Relaxed crystal structures

NaSrYWO6 (P21), relaxed in r2SCAN:
{"group": "P2_1", "cell": {"a": 5.705, "b": 5.764, "c": 8.142, "beta": 89.96}, "sites": [["Na", "2a", 0.7495, 0.46, 0.5002], ["Sr", "2a", 0.7576, 0.5149, 0], ["Y", "2a", 0.749, -0.0176, 0.7403], ["W", "2a", 0.7503, -0.0202, 0.2539], ["O", "2a", 0.8347, 0.0059, 0.4749], ["O", "2a", 0.679, 0.9635, 0.0142], ["O", "2a", 0.948, 0.2415, 0.2019], ["O", "2a", 0.5721, 0.7, 0.2851], ["O", "2a", 0.0158, 0.7778, 0.2043], ["O", "2a", 0.4755, 0.1607, 0.2802]]}

SrCaYBiO6 (P-1), relaxed in HSEsol:
{"group": "P-1", "cell": {"a": 5.726, "b": 5.899, "c": 8.217, "alpha": 90.02, "beta": 89.86, "gamma": 89.87}, "sites": [["Sr", "2i", 0.0111, 0.5501, 0.249], ["Ca", "2i", 0.486, 0.0481, 0.2503], ["Y", "1a", 0, 0, 0], ["Y", "1h", 0.5, 0.5, 0.5], ["Bi", "1b", 0, 0, 0.5], ["Bi", "1e", 0.5, 0.5, 0], ["O", "2i", 0.1155, 0.0296, 0.7398], ["O", "2i", 0.1903, 0.2882, 0.4471], ["O", "2i", 0.2065, 0.3074, 0.0447], ["O", "2i", 0.2925, 0.809, 0.4388], ["O", "2i", 0.3153, 0.7933, 0.063], ["O", "2i", 0.4062, 0.5578, 0.7597]]}
